Relaxed structures from a DFT study of the Cu vacancy on fcc Cu(100)

They can include metastable forms and reference structures, such as a clean host or a free molecule. Learned potentials proposed many of the starting structures, and made any amorphous part.

A slab (Cu79), relaxed in r2SCAN with the first 32 atoms held:
79
Lattice="10.1135 0 0 0 10.1135 0 0 0 22" pbc="T T F"
Cu 0 0 6.5
Cu 2.528 0 6.5
Cu 5.057 0 6.5
Cu 7.585 0 6.5
Cu 0 2.528 6.5
Cu 2.528 2.528 6.5
Cu 5.057 2.528 6.5
Cu 7.585 2.528 6.5
Cu 0 5.057 6.5
Cu 2.528 5.057 6.5
Cu 5.057 5.057 6.5
Cu 7.585 5.057 6.5
Cu 0 7.585 6.5
Cu 2.528 7.585 6.5
Cu 5.057 7.585 6.5
Cu 7.585 7.585 6.5
Cu 1.264 1.264 8.288
Cu 3.793 1.264 8.288
Cu 6.321 1.264 8.288
Cu 8.849 1.264 8.288
Cu 1.264 3.793 8.288
Cu 3.793 3.793 8.288
Cu 6.321 3.793 8.288
Cu 8.849 3.793 8.288
Cu 1.264 6.321 8.288
Cu 3.793 6.321 8.288
Cu 6.321 6.321 8.288
Cu 8.849 6.321 8.288
Cu 1.264 8.849 8.288
Cu 3.793 8.849 8.288
Cu 6.321 8.849 8.288
Cu 8.849 8.849 8.288
Cu 0 0 10.094
Cu 2.521 0 10.086
Cu 5.057 0 10.087
Cu 7.592 0 10.086
Cu 0 2.522 10.086
Cu 2.527 2.527 10.081
Cu 5.057 2.526 10.085
Cu 7.587 2.527 10.082
Cu 0 5.057 10.087
Cu 2.525 5.057 10.085
Cu 5.057 5.057 10.074
Cu 7.588 5.057 10.085
Cu 0 7.592 10.086
Cu 2.526 7.587 10.082
Cu 5.057 7.588 10.085
Cu 7.587 7.587 10.082
Cu 1.245 1.245 11.906
Cu 8.868 1.246 11.906
Cu 3.787 1.269 11.878
Cu 6.327 1.268 11.879
Cu 1.268 3.787 11.878
Cu 3.797 3.798 11.875
Cu 6.316 3.798 11.875
Cu 8.845 3.787 11.879
Cu 1.268 6.327 11.879
Cu 3.797 6.317 11.875
Cu 6.316 6.317 11.876
Cu 8.845 6.327 11.879
Cu 3.787 8.845 11.879
Cu 6.327 8.845 11.879
Cu 1.245 8.869 11.906
Cu 8.868 8.869 11.906
Cu 2.556 0 13.593
Cu 5.056 0.001 13.611
Cu 7.556 0 13.594
Cu 2.531 2.531 13.601
Cu 5.057 2.532 13.614
Cu 7.582 2.532 13.602
Cu 0.001 2.557 13.594
Cu -0.001 5.057 13.612
Cu 2.53 5.057 13.614
Cu 5.056 5.057 13.616
Cu 7.582 5.057 13.614
Cu -0.001 7.556 13.594
Cu 2.531 7.582 13.602
Cu 5.056 7.583 13.614
Cu 7.582 7.582 13.602

A slab (Cu174), relaxed in r2SCAN with the first 100 atoms held:
174
Lattice="12.6418 0 0 0 12.6418 0 0 0 26" pbc="T T F"
Cu 0 0 6.5
Cu 2.528 0 6.5
Cu 5.057 0 6.5
Cu 7.585 0 6.5
Cu 10.114 0 6.5
Cu 0 2.528 6.5
Cu 2.528 2.528 6.5
Cu 5.057 2.528 6.5
Cu 7.585 2.528 6.5
Cu 10.114 2.528 6.5
Cu 0 5.057 6.5
Cu 2.528 5.057 6.5
Cu 5.057 5.057 6.5
Cu 7.585 5.057 6.5
Cu 10.114 5.057 6.5
Cu 0 7.585 6.5
Cu 2.528 7.585 6.5
Cu 5.057 7.585 6.5
Cu 7.585 7.585 6.5
Cu 10.114 7.585 6.5
Cu 0 10.114 6.5
Cu 2.528 10.114 6.5
Cu 5.057 10.114 6.5
Cu 7.585 10.114 6.5
Cu 10.114 10.114 6.5
Cu 1.264 1.264 8.288
Cu 3.793 1.264 8.288
Cu 6.321 1.264 8.288
Cu 8.849 1.264 8.288
Cu 11.378 1.264 8.288
Cu 1.264 3.793 8.288
Cu 3.793 3.793 8.288
Cu 6.321 3.793 8.288
Cu 8.849 3.793 8.288
Cu 11.378 3.793 8.288
Cu 1.264 6.321 8.288
Cu 3.793 6.321 8.288
Cu 6.321 6.321 8.288
Cu 8.849 6.321 8.288
Cu 11.378 6.321 8.288
Cu 1.264 8.849 8.288
Cu 3.793 8.849 8.288
Cu 6.321 8.849 8.288
Cu 8.849 8.849 8.288
Cu 11.378 8.849 8.288
Cu 1.264 11.378 8.288
Cu 3.793 11.378 8.288
Cu 6.321 11.378 8.288
Cu 8.849 11.378 8.288
Cu 11.378 11.378 8.288
Cu 0 0 10.076
Cu 2.528 0 10.076
Cu 5.057 0 10.076
Cu 7.585 0 10.076
Cu 10.114 0 10.076
Cu 0 2.528 10.076
Cu 2.528 2.528 10.076
Cu 5.057 2.528 10.076
Cu 7.585 2.528 10.076
Cu 10.114 2.528 10.076
Cu 0 5.057 10.076
Cu 2.528 5.057 10.076
Cu 5.057 5.057 10.076
Cu 7.585 5.057 10.076
Cu 10.114 5.057 10.076
Cu 0 7.585 10.076
Cu 2.528 7.585 10.076
Cu 5.057 7.585 10.076
Cu 7.585 7.585 10.076
Cu 10.114 7.585 10.076
Cu 0 10.114 10.076
Cu 2.528 10.114 10.076
Cu 5.057 10.114 10.076
Cu 7.585 10.114 10.076
Cu 10.114 10.114 10.076
Cu 1.264 1.264 11.864
Cu 3.793 1.264 11.864
Cu 6.321 1.264 11.864
Cu 8.849 1.264 11.864
Cu 11.378 1.264 11.864
Cu 1.264 3.793 11.864
Cu 3.793 3.793 11.864
Cu 6.321 3.793 11.864
Cu 8.849 3.793 11.864
Cu 11.378 3.793 11.864
Cu 1.264 6.321 11.864
Cu 3.793 6.321 11.864
Cu 6.321 6.321 11.864
Cu 8.849 6.321 11.864
Cu 11.378 6.321 11.864
Cu 1.264 8.849 11.864
Cu 3.793 8.849 11.864
Cu 6.321 8.849 11.864
Cu 8.849 8.849 11.864
Cu 11.378 8.849 11.864
Cu 1.264 11.378 11.864
Cu 3.793 11.378 11.864
Cu 6.321 11.378 11.864
Cu 8.849 11.378 11.864
Cu 11.378 11.378 11.864
Cu -0.001 0 13.674
Cu 2.52 0 13.664
Cu 5.053 0 13.66
Cu 7.589 0 13.66
Cu 10.121 0 13.664
Cu -0.001 2.521 13.663
Cu 2.526 2.526 13.659
Cu 5.055 2.527 13.66
Cu 7.587 2.528 13.66
Cu 10.116 2.526 13.659
Cu -0.001 5.053 13.66
Cu 2.527 5.055 13.659
Cu 5.058 5.058 13.656
Cu 7.583 5.058 13.657
Cu 10.114 5.056 13.66
Cu -0.001 7.589 13.661
Cu 2.527 7.587 13.66
Cu 5.058 7.584 13.657
Cu 7.583 7.584 13.657
Cu 10.114 7.587 13.66
Cu -0.001 10.121 13.664
Cu 2.526 10.116 13.66
Cu 5.055 10.114 13.66
Cu 7.587 10.114 13.66
Cu 10.116 10.117 13.66
Cu 1.242 1.243 15.486
Cu 11.397 1.244 15.486
Cu 3.787 1.268 15.456
Cu 6.32 1.264 15.454
Cu 8.855 1.267 15.456
Cu 1.266 3.787 15.456
Cu 3.797 3.798 15.454
Cu 6.32 3.793 15.459
Cu 8.844 3.798 15.454
Cu 11.374 3.787 15.456
Cu 1.264 6.321 15.454
Cu 3.793 6.321 15.458
Cu 6.32 6.321 15.46
Cu 8.849 6.322 15.458
Cu 11.377 6.321 15.455
Cu 3.797 8.845 15.454
Cu 6.32 8.849 15.458
Cu 8.844 8.845 15.454
Cu 1.267 8.855 15.457
Cu 11.374 8.855 15.457
Cu 1.244 11.398 15.487
Cu 3.787 11.375 15.457
Cu 6.321 11.377 15.454
Cu 8.855 11.375 15.457
Cu 11.399 11.398 15.488
Cu 2.558 0.001 17.171
Cu 5.066 0 17.186
Cu 7.577 0 17.186
Cu 10.086 0.002 17.172
Cu 2.529 2.532 17.175
Cu 5.056 2.53 17.187
Cu 7.584 2.529 17.186
Cu 10.11 2.532 17.176
Cu 12.64 2.555 17.171
Cu 0 5.064 17.185
Cu 2.529 5.058 17.187
Cu 5.057 5.058 17.19
Cu 7.584 5.057 17.19
Cu 10.112 5.058 17.187
Cu 0 7.575 17.186
Cu 2.529 7.585 17.188
Cu 5.057 7.585 17.19
Cu 7.584 7.584 17.19
Cu 10.111 7.586 17.187
Cu 0 10.082 17.173
Cu 2.531 10.111 17.176
Cu 5.057 10.112 17.187
Cu 7.584 10.112 17.188
Cu 10.11 10.112 17.176
